Relaxed structures from a DFT study of these cases:
- the etch step (*Si)2SiBr2 + Br2(g) → (*Si)SiBr3 + *SiBr (Br2 breaking the Si-Si back bond; once the site has reacted with 1 Br2) on Si(100)-(2×1), with one Br on each dimer atom
- the etch step Br2(g) → Br (held as an anion, near the surface but with no covalent bond to it) + Br (on its neighbour Si and the site's own Si), with the surface's Si-Si (the named bond) parted (the first reaction of Br2 near the Si-Si back bond of (*Si)2SiBr2; once the site has reacted with 1 Br2) on Si(100)-(2×1), with one Br on each dimer atom

They can include metastable forms and reference structures, such as a clean host or a free molecule. Learned potentials proposed many of the starting structures, and made any amorphous part.

A slab (Br8H16Si56), relaxed in r2SCAN+rVV10 with the first 32 atoms held:
80
Lattice="10.8715 0 0 0 10.8715 0 0 0 25" pbc="T T F"
H 0.806 0.806 6.004
H 6.24 0.804 6
H 1.912 1.912 6.004
H 7.349 1.914 6
H 3.524 3.524 6.004
H 8.958 3.522 6
H 4.63 4.63 6.004
H 10.067 4.632 6
H 0.804 6.24 6
H 6.242 6.242 6.004
H 1.914 7.349 6
H 7.348 7.348 6.004
H 3.522 8.958 6
H 8.959 8.959 6.004
H 4.632 10.067 6
H 10.066 10.066 6.004
Si 0 0 6.927
Si 5.436 0 6.927
Si 2.718 2.718 6.927
Si 8.154 2.718 6.927
Si 0 5.436 6.927
Si 5.436 5.436 6.927
Si 2.718 8.154 6.927
Si 8.154 8.154 6.927
Si 4.077 1.359 8.286
Si 9.513 1.359 8.286
Si 1.359 4.077 8.286
Si 6.795 4.077 8.286
Si 4.077 6.795 8.286
Si 9.513 6.795 8.286
Si 1.359 9.513 8.286
Si 6.795 9.513 8.286
Si 8.132 0.022 9.642
Si 5.458 2.696 9.642
Si 10.85 2.74 9.642
Si 8.175 5.414 9.642
Si 2.696 5.457 9.642
Si 0.022 8.132 9.642
Si 5.414 8.175 9.642
Si 2.74 10.85 9.642
Si 1.359 1.359 10.921
Si 4.077 4.077 10.921
Si 6.795 6.795 10.921
Si 9.513 9.513 10.921
Si 6.795 1.359 11.077
Si 9.513 4.077 11.077
Si 1.359 6.795 11.077
Si 4.077 9.513 11.077
Si 0.001 0 12.243
Si 2.718 2.718 12.243
Si 5.436 5.436 12.243
Si 8.154 8.153 12.243
Si 5.436 0 12.475
Si 8.154 2.718 12.474
Si 0.001 5.436 12.474
Si 2.719 8.153 12.475
Si 9.579 1.293 13.724
Si 4.012 1.425 13.724
Si 1.425 4.011 13.724
Si 6.73 4.142 13.723
Si 4.143 6.729 13.724
Si 9.448 6.86 13.724
Si 6.861 9.447 13.724
Si 1.294 9.578 13.724
Si 2.214 0.504 14.934
Si 0.506 2.213 14.933
Si 4.932 3.223 14.933
Si 3.223 4.931 14.933
Si 7.65 5.94 14.932
Si 5.942 7.649 14.933
Si 10.368 8.658 14.933
Si 8.66 10.366 14.932
Br 8.139 0.012 17.028
Br 5.449 2.709 17.031
Br 10.862 2.728 17.031
Br 2.707 5.446 17.03
Br 8.165 5.423 17.03
Br 0.013 8.143 17.031
Br 5.428 8.166 17.031
Br 2.73 10.859 17.031

A slab (Br10H16Si56), relaxed in r2SCAN+rVV10 with the first 32 atoms held:
82
Lattice="10.8715 0 0 0 10.8715 0 0 0 25" pbc="T T F"
H 0.806 0.806 6.004
H 6.24 0.804 6
H 1.912 1.912 6.004
H 7.349 1.914 6
H 3.524 3.524 6.004
H 8.958 3.522 6
H 4.63 4.63 6.004
H 10.067 4.632 6
H 0.804 6.24 6
H 6.242 6.242 6.004
H 1.914 7.349 6
H 7.348 7.348 6.004
H 3.522 8.958 6
H 8.959 8.959 6.004
H 4.632 10.067 6
H 10.066 10.066 6.004
Si 0 0 6.927
Si 5.436 0 6.927
Si 2.718 2.718 6.927
Si 8.154 2.718 6.927
Si 0 5.436 6.927
Si 5.436 5.436 6.927
Si 2.718 8.154 6.927
Si 8.154 8.154 6.927
Si 4.077 1.359 8.286
Si 9.513 1.359 8.286
Si 1.359 4.077 8.286
Si 6.795 4.077 8.286
Si 4.077 6.795 8.286
Si 9.513 6.795 8.286
Si 1.359 9.513 8.286
Si 6.795 9.513 8.286
Si 8.144 0.007 9.638
Si 5.452 2.689 9.646
Si 10.869 2.723 9.631
Si 8.168 5.419 9.644
Si 2.691 5.466 9.631
Si 0.027 8.126 9.648
Si 5.407 8.179 9.633
Si 2.728 0.006 9.668
Si 4.052 4.078 10.905
Si 6.772 6.801 10.921
Si 9.524 9.508 10.932
Si 1.35 1.388 10.992
Si 9.539 4.062 11.03
Si 6.797 1.331 11.061
Si 1.384 6.802 11.084
Si 4.072 9.51 11.068
Si 5.396 5.427 12.222
Si 8.124 8.17 12.237
Si 2.672 2.837 12.316
Si 0.018 10.834 12.293
Si 8.222 2.66 12.4
Si 0.006 5.418 12.437
Si 2.758 8.148 12.496
Si 5.439 10.849 12.475
Si 6.832 4.15 13.54
Si 9.458 6.847 13.634
Si 3.961 1.428 13.654
Si 9.578 1.254 13.753
Si 4.165 6.698 13.775
Si 6.866 9.439 13.784
Si 1.33 9.543 13.802
Si 1.377 4.126 13.879
Si 5.408 2.844 14.802
Si 7.721 5.867 14.854
Si 10.343 8.588 14.912
Si 2.216 0.547 14.956
Si 0.465 2.208 14.977
Si 6.03 7.572 14.957
Si 8.695 10.305 15.001
Si 2.649 5.645 15.301
Br 2.661 7.868 16.084
Br 6.478 1.607 16.26
Br 4.485 4.266 16.366
Br 8.2 5.016 16.853
Br 10.413 7.821 16.997
Br 2.894 0.266 17.064
Br 10.618 2.253 17.078
Br 5.845 7.95 17.149
Br 1.552 5.037 17.25
Br 8.466 10.424 17.236

A slab (Br10H16Si56), relaxed in r2SCAN+rVV10 with the first 32 atoms held:
82
Lattice="10.8715 0 0 0 10.8715 0 0 0 25" pbc="T T F"
H 0.806 0.806 6.004
H 6.24 0.804 6
H 1.912 1.912 6.004
H 7.349 1.914 6
H 3.524 3.524 6.004
H 8.958 3.522 6
H 4.63 4.63 6.004
H 10.067 4.632 6
H 0.804 6.24 6
H 6.242 6.242 6.004
H 1.914 7.349 6
H 7.348 7.348 6.004
H 3.522 8.958 6
H 8.959 8.959 6.004
H 4.632 10.067 6
H 10.066 10.066 6.004
Si 0 0 6.927
Si 5.436 0 6.927
Si 2.718 2.718 6.927
Si 8.154 2.718 6.927
Si 0 5.436 6.927
Si 5.436 5.436 6.927
Si 2.718 8.154 6.927
Si 8.154 8.154 6.927
Si 4.077 1.359 8.286
Si 9.513 1.359 8.286
Si 1.359 4.077 8.286
Si 6.795 4.077 8.286
Si 4.077 6.795 8.286
Si 9.513 6.795 8.286
Si 1.359 9.513 8.286
Si 6.795 9.513 8.286
Si 2.727 -0.001 9.628
Si 8.129 0.026 9.634
Si 5.459 2.708 9.641
Si 2.695 5.445 9.641
Si 0.025 8.127 9.635
Si 5.427 8.155 9.628
Si 10.849 2.739 9.666
Si 8.176 5.415 9.667
Si 4.077 4.077 10.936
Si 9.512 9.512 10.897
Si 1.363 1.357 10.958
Si 6.79 6.796 10.959
Si 4.077 9.513 10.995
Si 6.806 1.382 11.065
Si 9.513 4.077 11.123
Si 1.348 6.771 11.065
Si 10.815 0.015 12.245
Si 8.21 8.139 12.246
Si 2.797 2.664 12.283
Si 5.356 5.49 12.284
Si 2.673 8.22 12.374
Si 5.481 10.805 12.375
Si 8.091 2.759 12.528
Si 0.063 5.394 12.528
Si 4.037 1.208 13.687
Si 4.116 6.946 13.689
Si 1.208 9.527 13.676
Si 6.946 9.498 13.678
Si 9.576 1.349 13.755
Si 1.58 3.976 13.78
Si 6.574 4.176 13.78
Si 9.45 6.804 13.755
Si 2.181 0.368 14.901
Si 7.59 5.974 14.949
Si 5.975 7.784 14.904
Si 0.565 2.178 14.95
Si 10.319 8.628 14.965
Si 8.707 10.397 14.966
Si 5.159 2.714 15.067
Si 2.992 5.439 15.067
Br 6.756 2.233 16.485
Br 1.394 5.913 16.487
Br 3.405 2.68 16.591
Br 4.747 5.472 16.59
Br 5.616 8.681 16.912
Br 2.549 10.335 16.904
Br 8.217 5.554 17.049
Br 10.812 2.597 17.05
Br 10.574 8.344 17.166
Br 8.457 10.681 17.168

A slab (Br10H16Si56), relaxed in r2SCAN+rVV10 with the first 32 atoms held:
82
Lattice="10.8715 0 0 0 10.8715 0 0 0 25" pbc="T T F"
H 0.806 0.806 6.004
H 6.24 0.804 6
H 1.912 1.912 6.004
H 7.349 1.914 6
H 3.524 3.524 6.004
H 8.958 3.522 6
H 4.63 4.63 6.004
H 10.067 4.632 6
H 0.804 6.24 6
H 6.242 6.242 6.004
H 1.914 7.349 6
H 7.348 7.348 6.004
H 3.522 8.958 6
H 8.959 8.959 6.004
H 4.632 10.067 6
H 10.066 10.066 6.004
Si 0 0 6.927
Si 5.436 0 6.927
Si 2.718 2.718 6.927
Si 8.154 2.718 6.927
Si 0 5.436 6.927
Si 5.436 5.436 6.927
Si 2.718 8.154 6.927
Si 8.154 8.154 6.927
Si 4.077 1.359 8.286
Si 9.513 1.359 8.286
Si 1.359 4.077 8.286
Si 6.795 4.077 8.286
Si 4.077 6.795 8.286
Si 9.513 6.795 8.286
Si 1.359 9.513 8.286
Si 6.795 9.513 8.286
Si 8.127 0.028 9.648
Si 5.463 2.688 9.631
Si 10.857 2.734 9.644
Si 8.156 5.43 9.631
Si 2.702 5.465 9.646
Si 0.01 8.147 9.638
Si 2.746 10.846 9.633
Si 5.426 8.148 9.668
Si 1.381 1.352 10.921
Si 4.101 4.076 10.906
Si 9.501 9.517 10.932
Si 9.486 4.092 11.031
Si 6.804 6.766 10.992
Si 6.77 1.352 11.084
Si 1.357 6.822 11.062
Si 4.081 9.515 11.069
Si 2.757 2.726 12.222
Si 0.03 10.856 12.237
Si 5.482 5.317 12.316
Si 8.136 8.191 12.293
Si 8.147 2.736 12.437
Si 10.804 5.493 12.401
Si 5.396 0.005 12.495
Si 2.714 8.176 12.475
Si 1.322 4.002 13.541
Si 9.567 1.306 13.635
Si 4.193 6.725 13.655
Si 3.988 1.454 13.774
Si 9.447 6.899 13.754
Si 6.824 9.482 13.802
Si 1.288 9.585 13.785
Si 6.776 4.028 13.879
Si 2.747 5.308 14.803
Si 0.433 2.285 14.854
Si 8.682 10.436 14.913
Si 2.123 0.581 14.957
Si 7.689 5.946 14.977
Si 5.937 7.607 14.957
Si 10.33 8.719 15
Si 5.506 2.507 15.299
Br 5.491 0.287 16.086
Br 1.677 6.543 16.262
Br 3.672 3.885 16.366
Br 10.824 3.135 16.853
Br 8.611 0.328 16.999
Br 2.308 0.204 17.149
Br 8.408 5.904 17.078
Br 5.259 7.888 17.064
Br 6.609 3.118 17.245
Br 10.562 8.6 17.235

A slab (Br12H16Si56), relaxed in r2SCAN+rVV10 with the first 32 atoms held:
84
Lattice="10.8715 0 0 0 10.8715 0 0 0 25" pbc="T T F"
H 0.806 0.806 6.004
H 6.24 0.804 6
H 1.912 1.912 6.004
H 7.349 1.914 6
H 3.524 3.524 6.004
H 8.958 3.522 6
H 4.63 4.63 6.004
H 10.067 4.632 6
H 0.804 6.24 6
H 6.242 6.242 6.004
H 1.914 7.349 6
H 7.348 7.348 6.004
H 3.522 8.958 6
H 8.959 8.959 6.004
H 4.632 10.067 6
H 10.066 10.066 6.004
Si 0 0 6.927
Si 5.436 0 6.927
Si 2.718 2.718 6.927
Si 8.154 2.718 6.927
Si 0 5.436 6.927
Si 5.436 5.436 6.927
Si 2.718 8.154 6.927
Si 8.154 8.154 6.927
Si 4.077 1.359 8.286
Si 9.513 1.359 8.286
Si 1.359 4.077 8.286
Si 6.795 4.077 8.286
Si 4.077 6.795 8.286
Si 9.513 6.795 8.286
Si 1.359 9.513 8.286
Si 6.795 9.513 8.286
Si 8.132 0.026 9.631
Si 5.452 2.704 9.644
Si 10.856 2.73 9.629
Si 8.126 5.441 9.637
Si 2.714 5.464 9.644
Si 0.044 8.13 9.636
Si 5.417 8.138 9.658
Si 2.744 10.854 9.662
Si 4.103 4.111 10.943
Si 9.531 9.519 10.885
Si 1.374 1.394 10.955
Si 9.46 4.062 10.986
Si 6.75 6.757 11.02
Si 6.762 1.334 11.057
Si 1.419 6.824 11.079
Si 4.074 9.465 11.073
Si 8.143 8.209 12.212
Si 0.041 10.839 12.227
Si 2.773 2.777 12.28
Si 10.793 5.483 12.295
Si 8.132 2.707 12.41
Si 5.437 5.328 12.437
Si 5.406 10.828 12.446
Si 2.775 8.143 12.582
Si 1.188 3.989 13.545
Si 9.549 1.276 13.6
Si 9.458 6.898 13.612
Si 4.027 1.401 13.71
Si 6.917 9.521 13.737
Si 1.314 9.59 13.79
Si 6.778 3.978 13.863
Si 4.323 6.801 13.919
Si 0.38 2.231 14.832
Si 2.127 0.619 14.927
Si 7.814 5.854 14.883
Si 10.337 8.678 14.912
Si 8.725 10.423 14.919
Si 6.252 7.664 14.971
Si 5.438 2.521 15.274
Br 1.132 5.76 15.385
Br 3.417 3.634 15.756
Si 3.305 6.33 16.015
Br 5.526 0.317 16.079
Br 3.018 8.527 16.32
Br 10.73 2.932 16.863
Br 8.642 5.582 16.916
Br 8.638 0.187 17.046
Br 10.654 8.313 17.094
Br 2.278 0.542 17.171
Br 6.274 8.096 17.167
Br 6.305 3.242 17.289
Br 3.582 5.82 18.166

A slab (Br10H16Si56), relaxed in r2SCAN+rVV10 with the first 32 atoms held:
82
Lattice="10.8715 0 0 0 10.8715 0 0 0 30" pbc="T T F"
H 0.806 0.806 6.004
H 6.24 0.804 6
H 1.912 1.912 6.004
H 7.349 1.914 6
H 3.524 3.524 6.004
H 8.958 3.522 6
H 4.63 4.63 6.004
H 10.067 4.632 6
H 0.804 6.24 6
H 6.242 6.242 6.004
H 1.914 7.349 6
H 7.348 7.348 6.004
H 3.522 8.958 6
H 8.959 8.959 6.004
H 4.632 10.067 6
H 10.066 10.066 6.004
Si 0 0 6.927
Si 5.436 0 6.927
Si 2.718 2.718 6.927
Si 8.154 2.718 6.927
Si 0 5.436 6.927
Si 5.436 5.436 6.927
Si 2.718 8.154 6.927
Si 8.154 8.154 6.927
Si 4.077 1.359 8.286
Si 9.513 1.359 8.286
Si 1.359 4.077 8.286
Si 6.795 4.077 8.286
Si 4.077 6.795 8.286
Si 9.513 6.795 8.286
Si 1.359 9.513 8.286
Si 6.795 9.513 8.286
Si 8.127 0.028 9.648
Si 5.463 2.688 9.631
Si 10.857 2.734 9.644
Si 8.156 5.43 9.631
Si 2.702 5.465 9.646
Si 0.01 8.147 9.638
Si 2.746 10.846 9.633
Si 5.426 8.148 9.668
Si 1.381 1.352 10.921
Si 4.101 4.076 10.906
Si 9.501 9.517 10.932
Si 9.486 4.092 11.031
Si 6.804 6.766 10.992
Si 6.77 1.352 11.084
Si 1.357 6.823 11.062
Si 4.081 9.515 11.069
Si 2.757 2.726 12.222
Si 0.03 10.856 12.237
Si 5.482 5.317 12.316
Si 8.136 8.191 12.293
Si 8.147 2.736 12.437
Si 10.804 5.493 12.401
Si 5.396 0.005 12.495
Si 2.714 8.176 12.475
Si 1.322 4.002 13.541
Si 9.567 1.306 13.635
Si 4.193 6.725 13.654
Si 3.988 1.454 13.774
Si 9.447 6.899 13.754
Si 6.824 9.482 13.802
Si 1.288 9.585 13.785
Si 6.776 4.028 13.879
Si 2.747 5.308 14.803
Si 0.433 2.285 14.854
Si 8.682 10.436 14.913
Si 2.123 0.581 14.957
Si 7.689 5.946 14.977
Si 5.937 7.607 14.957
Si 10.33 8.719 15
Si 5.506 2.507 15.299
Br 5.491 0.287 16.086
Br 1.677 6.543 16.262
Br 3.672 3.885 16.366
Br 10.824 3.135 16.853
Br 8.611 0.328 16.999
Br 2.308 0.204 17.149
Br 8.408 5.904 17.078
Br 5.259 7.888 17.064
Br 6.609 3.118 17.245
Br 10.562 8.6 17.235

A slab (Br12H16Si56), relaxed in r2SCAN+rVV10 with the first 32 atoms held:
84
Lattice="10.8715 0 0 0 10.8715 0 0 0 30" pbc="T T F"
H 0.806 0.806 6.004
H 6.24 0.804 6
H 1.912 1.912 6.004
H 7.349 1.914 6
H 3.524 3.524 6.004
H 8.958 3.522 6
H 4.63 4.63 6.004
H 10.067 4.632 6
H 0.804 6.24 6
H 6.242 6.242 6.004
H 1.914 7.349 6
H 7.348 7.348 6.004
H 3.522 8.958 6
H 8.959 8.959 6.004
H 4.632 10.067 6
H 10.066 10.066 6.004
Si 0 0 6.927
Si 5.436 0 6.927
Si 2.718 2.718 6.927
Si 8.154 2.718 6.927
Si 0 5.436 6.927
Si 5.436 5.436 6.927
Si 2.718 8.154 6.927
Si 8.154 8.154 6.927
Si 4.077 1.359 8.286
Si 9.513 1.359 8.286
Si 1.359 4.077 8.286
Si 6.795 4.077 8.286
Si 4.077 6.795 8.286
Si 9.513 6.795 8.286
Si 1.359 9.513 8.286
Si 6.795 9.513 8.286
Si 8.127 0.029 9.647
Si 5.462 2.689 9.631
Si 10.854 2.735 9.644
Si 8.156 5.43 9.633
Si 2.702 5.465 9.646
Si 0.01 8.146 9.637
Si 2.746 10.845 9.633
Si 5.426 8.146 9.668
Si 1.379 1.353 10.918
Si 4.102 4.078 10.907
Si 9.503 9.518 10.93
Si 9.483 4.09 11.035
Si 6.804 6.764 10.994
Si 6.77 1.354 11.083
Si 1.356 6.821 11.062
Si 4.082 9.511 11.066
Si 2.752 2.729 12.216
Si 0.03 10.855 12.235
Si 5.481 5.317 12.323
Si 8.14 8.191 12.29
Si 8.145 2.734 12.445
Si 10.804 5.492 12.401
Si 5.397 0.003 12.487
Si 2.714 8.174 12.475
Si 1.323 4.004 13.544
Si 9.57 1.305 13.637
Si 4.195 6.731 13.662
Si 3.99 1.455 13.754
Si 9.448 6.9 13.753
Si 6.83 9.484 13.792
Si 1.29 9.586 13.781
Si 6.781 4.037 13.893
Si 2.753 5.307 14.807
Si 2.13 0.582 14.95
Si 0.436 2.285 14.856
Si 8.687 10.433 14.914
Si 7.688 5.962 14.987
Si 5.936 7.625 14.961
Si 10.338 8.716 15
Si 5.483 2.519 15.29
Br 5.498 0.334 16.098
Br 1.717 6.512 16.312
Br 3.686 3.844 16.352
Br 10.829 3.131 16.855
Br 8.617 0.318 17.002
Br 2.318 0.203 17.14
Br 8.408 5.923 17.082
Br 5.269 7.954 17.058
Br 10.585 8.595 17.229
Br 6.642 3.114 17.299
Br 5.386 4.95 19.348
Br 4.424 6.523 20.777

A slab (Br12H16Si56), relaxed in r2SCAN+rVV10 with the first 32 atoms held:
84
Lattice="10.8715 0 0 0 10.8715 0 0 0 30" pbc="T T F"
H 0.806 0.806 6.004
H 6.24 0.804 6
H 1.912 1.912 6.004
H 7.349 1.914 6
H 3.524 3.524 6.004
H 8.958 3.522 6
H 4.63 4.63 6.004
H 10.067 4.632 6
H 0.804 6.24 6
H 6.242 6.242 6.004
H 1.914 7.349 6
H 7.348 7.348 6.004
H 3.522 8.958 6
H 8.959 8.959 6.004
H 4.632 10.067 6
H 10.066 10.066 6.004
Si 0 0 6.927
Si 5.436 0 6.927
Si 2.718 2.718 6.927
Si 8.154 2.718 6.927
Si 0 5.436 6.927
Si 5.436 5.436 6.927
Si 2.718 8.154 6.927
Si 8.154 8.154 6.927
Si 4.077 1.359 8.286
Si 9.513 1.359 8.286
Si 1.359 4.077 8.286
Si 6.795 4.077 8.286
Si 4.077 6.795 8.286
Si 9.513 6.795 8.286
Si 1.359 9.513 8.286
Si 6.795 9.513 8.286
Si 8.127 0.028 9.648
Si 5.462 2.689 9.631
Si 10.857 2.734 9.644
Si 8.157 5.429 9.631
Si 2.7 5.466 9.646
Si 0.011 8.146 9.638
Si 2.745 10.845 9.635
Si 5.426 8.148 9.665
Si 1.379 1.354 10.923
Si 4.101 4.079 10.906
Si 9.504 9.518 10.933
Si 9.487 4.09 11.032
Si 6.806 6.769 10.987
Si 6.77 1.353 11.082
Si 1.356 6.822 11.064
Si 4.08 9.508 11.068
Si 2.755 2.73 12.221
Si 0.029 10.855 12.241
Si 5.484 5.326 12.31
Si 8.141 8.188 12.293
Si 8.147 2.736 12.438
Si 10.803 5.492 12.403
Si 5.395 0.001 12.487
Si 2.714 8.172 12.481
Si 1.32 4.004 13.546
Si 9.562 1.302 13.64
Si 4.189 6.716 13.665
Si 3.989 1.449 13.761
Si 9.449 6.898 13.759
Si 6.828 9.484 13.793
Si 1.291 9.587 13.787
Si 6.774 4.039 13.87
Si 2.756 5.288 14.823
Si 0.428 2.284 14.854
Si 5.943 7.609 14.944
Si 8.683 10.428 14.922
Si 2.125 0.585 14.959
Si 7.69 5.947 14.987
Si 10.339 8.715 15.003
Si 5.508 2.51 15.273
Br 5.486 0.295 16.071
Br 1.731 6.527 16.308
Br 3.65 3.808 16.358
Br 10.793 3.137 16.844
Br 8.599 0.287 17.017
Br 8.38 5.935 17.098
Br 5.279 8.006 17.059
Br 2.31 0.22 17.153
Br 6.656 3.117 17.181
Br 10.591 8.59 17.232
Br 4.865 5.803 19.228
Br 4.406 4.072 20.688

A slab (Br12H16Si56), relaxed in r2SCAN+rVV10 with the first 32 atoms held:
84
Lattice="10.8715 0 0 0 10.8715 0 0 0 30" pbc="T T F"
H 0.806 0.806 6.004
H 6.24 0.804 6
H 1.912 1.912 6.004
H 7.349 1.914 6
H 3.524 3.524 6.004
H 8.958 3.522 6
H 4.63 4.63 6.004
H 10.067 4.632 6
H 0.804 6.24 6
H 6.242 6.242 6.004
H 1.914 7.349 6
H 7.348 7.348 6.004
H 3.522 8.958 6
H 8.959 8.959 6.004
H 4.632 10.067 6
H 10.066 10.066 6.004
Si 0 0 6.927
Si 5.436 0 6.927
Si 2.718 2.718 6.927
Si 8.154 2.718 6.927
Si 0 5.436 6.927
Si 5.436 5.436 6.927
Si 2.718 8.154 6.927
Si 8.154 8.154 6.927
Si 4.077 1.359 8.286
Si 9.513 1.359 8.286
Si 1.359 4.077 8.286
Si 6.795 4.077 8.286
Si 4.077 6.795 8.286
Si 9.513 6.795 8.286
Si 1.359 9.513 8.286
Si 6.795 9.513 8.286
Si 8.126 0.028 9.649
Si 5.462 2.688 9.631
Si 10.856 2.735 9.645
Si 8.158 5.43 9.629
Si 2.701 5.465 9.647
Si 0.009 8.147 9.638
Si 2.746 10.845 9.632
Si 5.425 8.149 9.669
Si 1.379 1.35 10.92
Si 4.101 4.076 10.905
Si 9.5 9.516 10.934
Si 9.485 4.092 11.032
Si 6.807 6.766 10.988
Si 6.769 1.352 11.084
Si 1.356 6.824 11.062
Si 4.08 9.516 11.07
Si 2.755 2.723 12.218
Si 0.03 10.853 12.239
Si 5.489 5.316 12.309
Si 8.135 8.191 12.295
Si 8.145 2.737 12.438
Si 10.801 5.497 12.401
Si 5.395 0.007 12.498
Si 2.715 8.176 12.477
Si 1.324 4.006 13.533
Si 9.563 1.303 13.635
Si 4.203 6.726 13.643
Si 3.984 1.456 13.777
Si 9.446 6.902 13.758
Si 6.823 9.483 13.804
Si 1.285 9.583 13.79
Si 6.774 4.029 13.882
Si 0.437 2.284 14.839
Si 2.758 5.31 14.785
Si 8.68 10.435 14.921
Si 2.123 0.58 14.961
Si 7.688 5.946 14.981
Si 5.938 7.607 14.958
Si 10.329 8.718 15.011
Si 5.497 2.511 15.303
Br 5.481 0.286 16.083
Br 1.674 6.582 16.196
Br 3.643 3.895 16.375
Br 10.742 3.115 16.837
Br 8.592 0.308 17.013
Br 8.409 5.902 17.081
Br 5.251 7.885 17.061
Br 2.296 0.223 17.157
Br 6.588 3.119 17.249
Br 10.566 8.591 17.247
Br 0.642 4.992 19.341
Br 0.746 6.528 21.052

A slab (Br12H16Si56), relaxed in r2SCAN+rVV10 with the first 32 atoms held:
84
Lattice="10.8715 0 0 0 10.8715 0 0 0 30" pbc="T T F"
H 0.806 0.806 6.004
H 6.24 0.804 6
H 1.912 1.912 6.004
H 7.349 1.914 6
H 3.524 3.524 6.004
H 8.958 3.522 6
H 4.63 4.63 6.004
H 10.067 4.632 6
H 0.804 6.24 6
H 6.242 6.242 6.004
H 1.914 7.349 6
H 7.348 7.348 6.004
H 3.522 8.958 6
H 8.959 8.959 6.004
H 4.632 10.067 6
H 10.066 10.066 6.004
Si 0 0 6.927
Si 5.436 0 6.927
Si 2.718 2.718 6.927
Si 8.154 2.718 6.927
Si 0 5.436 6.927
Si 5.436 5.436 6.927
Si 2.718 8.154 6.927
Si 8.154 8.154 6.927
Si 4.077 1.359 8.286
Si 9.513 1.359 8.286
Si 1.359 4.077 8.286
Si 6.795 4.077 8.286
Si 4.077 6.795 8.286
Si 9.513 6.795 8.286
Si 1.359 9.513 8.286
Si 6.795 9.513 8.286
Si 8.126 0.026 9.649
Si 5.466 2.691 9.63
Si 8.179 5.408 9.633
Si 2.689 5.452 9.647
Si 0.007 8.143 9.637
Si 5.419 8.169 9.644
Si 2.723 10.869 9.631
Si 0.005 2.729 9.668
Si 4.079 4.052 10.905
Si 6.799 6.772 10.922
Si 9.508 9.522 10.933
Si 1.388 1.351 10.991
Si 4.062 9.54 11.03
Si 6.802 1.386 11.084
Si 9.51 4.074 11.068
Si 1.33 6.797 11.061
Si 5.425 5.396 12.224
Si 8.169 8.121 12.239
Si 10.834 0.017 12.291
Si 2.839 2.672 12.316
Si 5.417 0.009 12.435
Si 2.66 8.221 12.398
Si 8.149 2.76 12.496
Si 10.849 5.439 12.476
Si 4.146 6.83 13.542
Si 6.848 9.461 13.631
Si 1.429 3.96 13.653
Si 1.257 9.579 13.75
Si 9.544 1.331 13.797
Si 6.699 4.166 13.777
Si 9.444 6.868 13.79
Si 4.129 1.38 13.881
Si 2.839 5.407 14.809
Si 5.86 7.731 14.85
Si 0.55 2.211 14.95
Si 8.588 10.348 14.91
Si 2.211 0.464 14.975
Si 7.567 6.038 14.953
Si 10.307 8.703 14.996
Si 5.648 2.651 15.307
Br 7.87 2.682 16.101
Br 1.604 6.46 16.278
Br 4.266 4.477 16.368
Br 4.997 8.225 16.838
Br 7.827 10.422 16.995
Br 0.268 2.892 17.051
Br 2.239 10.622 17.078
Br 5.037 1.54 17.246
Br 7.856 5.882 17.18
Br 10.418 8.459 17.226
Br 10.128 5.46 19.401
Br 0.716 5.154 21.16
